Relaxed crystal structures

YGaTe2 (R-3m), relaxed in r2SCAN:
{"group": "R-3m", "cell": {"a": 4.379, "c": 22.697}, "sites": [["Ga", "3a", 0, 0, 0], ["Y", "3b", 0, 0, 0.5], ["Te", "6c", 0, 0, 0.2456]]}
